Relaxed structures from a DFT study of gaseous Ir(OH); name: hydroxoiridium

They can include metastable forms and fragments. An ion may have rearranged or come apart. Learned potentials proposed many of the starting structures.

The neutral form of Ir(OH) (1 H, 1 Ir and 1 O atoms, triplet), relaxed in ωB97X-D3(BJ):
3
pbc="F F F"
Ir 0.389 -0.876 1.005
O -0.501 0.133 -0.287
H 0.112 0.743 -0.718

The cation of Ir(OH) (1 H, 1 Ir and 1 O atoms, charge +1, quartet), relaxed in ωB97X-D3(BJ):
3
pbc="F F F"
Ir -0.646 0.439 -1.169
O 0.008 0.146 0.517
H 0.638 -0.585 0.652

The anion of Ir(OH) (1 H, 1 Ir and 1 O atoms, charge -1, quartet), relaxed in ωB97X-D3(BJ):
3
pbc="F F F"
Ir 0.463 -0.911 1.062
O -0.543 0.151 -0.323
H 0.08 0.76 -0.739
